Relaxed structures from a DFT study of NiCl2 adsorbed on Ni/Si-terminated NiSi(111)

They can include metastable forms and reference structures, such as a clean host or a free molecule. Learned potentials proposed many of the starting structures, and made any amorphous part.

A slab (Cl2Ni43Si48), relaxed in rev-vdW-DF2 with the first 51 atoms held:
93
Lattice="12.2077 0 0 -3.6401 9.4845 0 0 0 22.5" pbc="T T F"
Si 10.925 0.632 6
Si 5.643 3.794 6
Si 0.36 6.955 6
Ni 10.224 2.833 6.214
Ni 4.942 5.995 6.214
Ni -0.341 9.156 6.214
Si 5.426 0.475 6.349
Si 0.144 3.637 6.349
Si 7.069 6.798 6.349
Si 1.746 1.488 6.425
Si 8.671 4.65 6.425
Si 3.389 7.811 6.425
Ni 3.874 2.291 6.56
Ni -1.409 5.453 6.56
Ni 5.516 8.614 6.56
Si 8.455 1.331 6.774
Si 3.172 4.492 6.774
Si -2.11 7.654 6.774
Ni 6.365 2.25 7.511
Ni 1.083 5.412 7.511
Ni 8.008 8.573 7.511
Ni -0.119 1.743 7.78
Ni 6.806 4.905 7.78
Ni 1.523 8.066 7.78
Si 9.998 2.662 8.517
Si 4.716 5.824 8.517
Si -0.567 8.985 8.517
Ni 2.372 1.702 8.731
Ni 9.297 4.863 8.731
Ni 4.015 8.025 8.731
Si 6.102 0.357 8.942
Si 4.499 2.505 8.866
Si 0.82 3.518 8.942
Si -0.783 5.667 8.866
Si 7.745 6.68 8.942
Si 6.142 8.828 8.866
Ni 8.229 1.16 9.077
Ni 2.947 4.321 9.077
Ni -2.336 7.483 9.077
Si 0.603 0.2 9.291
Si 7.528 3.361 9.291
Si 2.246 6.522 9.291
Ni 10.721 1.119 10.028
Ni 5.438 4.28 10.028
Ni 0.156 7.441 10.028
Ni 4.236 0.612 10.297
Ni -1.046 3.773 10.297
Ni 5.879 6.934 10.297
Si 2.147 1.531 11.033
Si 9.072 4.692 11.033
Si 3.789 7.854 11.033
Ni 6.732 0.566 11.232
Ni 8.366 6.873 11.223
Ni 1.427 3.729 11.266
Si 8.874 1.372 11.42
Si 3.576 4.506 11.407
Si -1.706 7.664 11.419
Si 5.179 2.367 11.457
Si -0.111 5.545 11.457
Si 6.819 8.702 11.461
Ni 0.385 0.007 11.585
Ni 7.319 3.168 11.575
Ni 2.032 6.33 11.578
Si -0.319 2.219 11.766
Si 6.601 5.38 11.835
Si 1.331 8.548 11.784
Ni -0.781 9.455 12.53
Ni 9.756 3.157 12.632
Ni 4.489 6.295 12.567
Ni 3.304 2.59 12.832
Ni -1.979 5.77 12.846
Ni 4.932 8.944 12.812
Si 6.549 0.262 13.625
Si 8.238 6.694 13.587
Ni 5.704 2.491 13.691
Si 1.286 3.406 13.656
Ni 0.48 5.663 13.664
Ni 7.396 8.863 13.706
Si 0.98 0.043 13.948
Ni -0.479 1.849 13.941
Si 2.594 6.359 13.94
Si 9.531 1.192 14.032
Si 7.831 3.033 13.953
Si 4.202 4.36 14.003
Si -1.035 7.559 14.043
Ni 1.167 8.166 13.974
Ni 6.377 5.059 14.081
Si 5.834 7.315 14.174
Si 4.186 0.879 14.252
Si -1.046 4.108 14.254
Ni 8.896 4.851 14.812
Cl 7.256 5.105 16.296
Cl -1.53 4.179 16.357

A slab (Cl2Ni43Si48), relaxed in rev-vdW-DF2 with the first 51 atoms held:
93
Lattice="12.2077 0 0 -3.6401 9.4845 0 0 0 22.5" pbc="T T F"
Si 10.925 0.632 6
Si 5.643 3.794 6
Si 0.36 6.955 6
Ni 10.224 2.833 6.214
Ni 4.942 5.995 6.214
Ni -0.341 9.156 6.214
Si 5.426 0.475 6.349
Si 0.144 3.637 6.349
Si 7.069 6.798 6.349
Si 1.746 1.488 6.425
Si 8.671 4.65 6.425
Si 3.389 7.811 6.425
Ni 3.874 2.291 6.56
Ni -1.409 5.453 6.56
Ni 5.516 8.614 6.56
Si 8.455 1.331 6.774
Si 3.172 4.492 6.774
Si -2.11 7.654 6.774
Ni 6.365 2.25 7.511
Ni 1.083 5.412 7.511
Ni 8.008 8.573 7.511
Ni -0.119 1.743 7.78
Ni 6.806 4.905 7.78
Ni 1.523 8.066 7.78
Si 9.998 2.662 8.517
Si 4.716 5.824 8.517
Si -0.567 8.985 8.517
Ni 2.372 1.702 8.731
Ni 9.297 4.863 8.731
Ni 4.015 8.025 8.731
Si 6.102 0.357 8.942
Si 4.499 2.505 8.866
Si 0.82 3.518 8.942
Si -0.783 5.667 8.866
Si 7.745 6.68 8.942
Si 6.142 8.828 8.866
Ni 8.229 1.16 9.077
Ni 2.947 4.321 9.077
Ni -2.336 7.483 9.077
Si 0.603 0.2 9.291
Si 7.528 3.361 9.291
Si 2.246 6.522 9.291
Ni 10.721 1.119 10.028
Ni 5.438 4.28 10.028
Ni 0.156 7.441 10.028
Ni 4.236 0.612 10.297
Ni -1.046 3.773 10.297
Ni 5.879 6.934 10.297
Si 2.147 1.531 11.033
Si 9.072 4.692 11.033
Si 3.789 7.854 11.033
Ni 1.448 3.72 11.219
Ni 6.712 0.565 11.259
Ni 8.35 6.889 11.257
Si 8.861 1.358 11.406
Si 5.162 2.381 11.432
Si 3.581 4.517 11.439
Si -1.707 7.657 11.421
Si 6.822 8.713 11.443
Si -0.106 5.524 11.499
Ni 0.39 0.008 11.576
Ni 7.316 3.167 11.561
Ni 2.034 6.319 11.583
Si -0.302 2.23 11.791
Si 6.607 5.384 11.788
Si 1.306 8.538 11.792
Ni 9.799 3.147 12.526
Ni -0.811 9.461 12.546
Ni 4.462 6.303 12.612
Ni 4.954 8.955 12.806
Ni 3.297 2.598 12.851
Ni -1.996 5.757 12.863
Ni 5.839 2.4 13.61
Si 1.298 3.461 13.633
Si 6.569 0.15 13.652
Ni 0.444 5.682 13.731
Si 8.169 6.565 13.653
Ni 7.392 8.837 13.66
Si 0.942 0.051 13.949
Si 7.918 3.211 13.916
Si 2.52 6.528 13.933
Si 9.528 1.234 14.001
Ni -0.48 1.859 13.978
Ni 6.434 4.966 13.963
Si -1.114 7.545 14.034
Ni 1.051 8.214 13.989
Si 4.223 0.917 14.207
Si 5.837 7.317 14.232
Si 4.323 3.98 14.257
Si -1.067 4.053 14.255
Ni 4.284 5.951 15.168
Cl 5.34 7.585 16.403
Cl 3.78 4.058 16.453

A slab (Cl2Ni43Si48), relaxed in rev-vdW-DF2 with the first 51 atoms held:
93
Lattice="12.2077 0 0 -3.6401 9.4845 0 0 0 22.5" pbc="T T F"
Si 10.925 0.632 6
Si 5.643 3.794 6
Si 0.36 6.955 6
Ni 10.224 2.833 6.214
Ni 4.942 5.995 6.214
Ni -0.341 9.156 6.214
Si 5.426 0.475 6.349
Si 0.144 3.637 6.349
Si 7.069 6.798 6.349
Si 1.746 1.488 6.425
Si 8.671 4.65 6.425
Si 3.389 7.811 6.425
Ni 3.874 2.291 6.56
Ni -1.409 5.453 6.56
Ni 5.516 8.614 6.56
Si 8.455 1.331 6.774
Si 3.172 4.492 6.774
Si -2.11 7.654 6.774
Ni 6.365 2.25 7.511
Ni 1.083 5.412 7.511
Ni 8.008 8.573 7.511
Ni -0.119 1.743 7.78
Ni 6.806 4.905 7.78
Ni 1.523 8.066 7.78
Si 9.998 2.662 8.517
Si 4.716 5.824 8.517
Si -0.567 8.985 8.517
Ni 2.372 1.702 8.731
Ni 9.297 4.863 8.731
Ni 4.015 8.025 8.731
Si 6.102 0.357 8.942
Si 4.499 2.505 8.866
Si 0.82 3.518 8.942
Si -0.783 5.667 8.866
Si 7.745 6.68 8.942
Si 6.142 8.828 8.866
Ni 8.229 1.16 9.077
Ni 2.947 4.321 9.077
Ni -2.336 7.483 9.077
Si 0.603 0.2 9.291
Si 7.528 3.361 9.291
Si 2.246 6.522 9.291
Ni 10.721 1.119 10.028
Ni 5.438 4.28 10.028
Ni 0.156 7.441 10.028
Ni 4.236 0.612 10.297
Ni -1.046 3.773 10.297
Ni 5.879 6.934 10.297
Si 2.147 1.531 11.033
Si 9.072 4.692 11.033
Si 3.789 7.854 11.033
Ni 8.366 6.879 11.231
Ni 6.709 0.564 11.266
Ni 1.422 3.719 11.258
Si 8.859 1.328 11.415
Si 3.568 4.498 11.414
Si -1.707 7.659 11.41
Si 5.163 2.381 11.47
Si -0.106 5.535 11.454
Si 6.828 8.691 11.487
Ni 0.404 0.001 11.601
Ni 7.304 3.161 11.576
Ni 2.031 6.322 11.557
Si -0.305 2.21 11.792
Si 6.614 5.383 11.786
Si 1.34 8.536 11.758
Ni 9.773 3.118 12.518
Ni 4.503 6.297 12.53
Ni -0.787 9.427 12.565
Ni 3.271 2.624 12.844
Ni -1.988 5.741 12.824
Ni 4.95 8.925 12.859
Si 8.218 6.587 13.634
Si 6.557 0.24 13.665
Ni 5.739 2.486 13.689
Ni 0.451 5.686 13.682
Ni 7.385 8.824 13.716
Si 7.879 3.165 13.926
Si 1.384 3.579 13.935
Si 2.597 6.347 13.91
Ni 1.146 8.154 13.924
Si 9.539 1.222 14.05
Ni -0.472 1.843 13.983
Si 4.256 4.395 13.999
Ni 6.457 4.997 13.978
Si -1.07 7.503 13.998
Si -2.683 9.424 14.023
Si -1.064 4.043 14.142
Si 4.183 0.921 14.222
Si 5.861 7.207 14.234
Ni 1.996 1.676 14.983
Cl 3.664 0.692 16.333
Cl 1.717 3.534 16.317

A slab (Cl2Ni43Si48), relaxed in rev-vdW-DF2 with the first 51 atoms held:
93
Lattice="12.2077 0 0 -3.6401 9.4845 0 0 0 22.5" pbc="T T F"
Si 10.925 0.632 6
Si 5.643 3.794 6
Si 0.36 6.955 6
Ni 10.224 2.833 6.214
Ni 4.942 5.995 6.214
Ni -0.341 9.156 6.214
Si 5.426 0.475 6.349
Si 0.144 3.637 6.349
Si 7.069 6.798 6.349
Si 1.746 1.488 6.425
Si 8.671 4.65 6.425
Si 3.389 7.811 6.425
Ni 3.874 2.291 6.56
Ni -1.409 5.453 6.56
Ni 5.516 8.614 6.56
Si 8.455 1.331 6.774
Si 3.172 4.492 6.774
Si -2.11 7.654 6.774
Ni 6.365 2.25 7.511
Ni 1.083 5.412 7.511
Ni 8.008 8.573 7.511
Ni -0.119 1.743 7.78
Ni 6.806 4.905 7.78
Ni 1.523 8.066 7.78
Si 9.998 2.662 8.517
Si 4.716 5.824 8.517
Si -0.567 8.985 8.517
Ni 2.372 1.702 8.731
Ni 9.297 4.863 8.731
Ni 4.015 8.025 8.731
Si 6.102 0.357 8.942
Si 4.499 2.505 8.866
Si 0.82 3.518 8.942
Si -0.783 5.667 8.866
Si 7.745 6.68 8.942
Si 6.142 8.828 8.866
Ni 8.229 1.16 9.077
Ni 2.947 4.321 9.077
Ni -2.336 7.483 9.077
Si 0.603 0.2 9.291
Si 7.528 3.361 9.291
Si 2.246 6.522 9.291
Ni 10.721 1.119 10.028
Ni 5.438 4.28 10.028
Ni 0.156 7.441 10.028
Ni 4.236 0.612 10.297
Ni -1.046 3.773 10.297
Ni 5.879 6.934 10.297
Si 2.147 1.531 11.033
Si 9.072 4.692 11.033
Si 3.789 7.854 11.033
Ni 6.729 0.564 11.225
Ni 1.418 3.722 11.276
Ni 8.356 6.893 11.251
Si 8.848 1.391 11.392
Si 3.573 4.496 11.416
Si -0.104 5.55 11.434
Si -1.701 7.681 11.398
Si 6.807 8.7 11.415
Si 5.178 2.368 11.498
Ni -3.248 9.479 11.54
Ni 7.312 3.185 11.615
Ni 2.032 6.333 11.574
Si 6.591 5.391 11.794
Si 1.343 8.555 11.792
Si -0.325 2.214 11.863
Ni 4.473 6.292 12.545
Ni -0.769 9.466 12.512
Ni 9.735 3.148 12.625
Ni -1.987 5.798 12.781
Ni 4.931 8.888 12.835
Ni 3.284 2.603 12.861
Si 6.577 0.294 13.641
Si 8.201 6.497 13.643
Ni 7.441 8.756 13.593
Ni 5.734 2.523 13.733
Si 1.269 3.485 13.678
Ni 0.46 5.705 13.655
Si 9.609 1.079 13.828
Si 0.99 0.008 13.883
Si 2.585 6.379 13.945
Si 4.175 4.388 14.034
Ni 6.348 5.048 13.985
Si -1.038 7.56 14.001
Ni 1.16 8.189 13.982
Ni -0.404 1.864 14.127
Si 7.817 3.342 14.06
Si 4.215 0.899 14.238
Si -1.138 4.232 14.25
Si 5.86 7.242 14.225
Ni 9.619 2.708 15.265
Cl 10.387 4.702 16.292
Cl 11.107 1.46 16.413
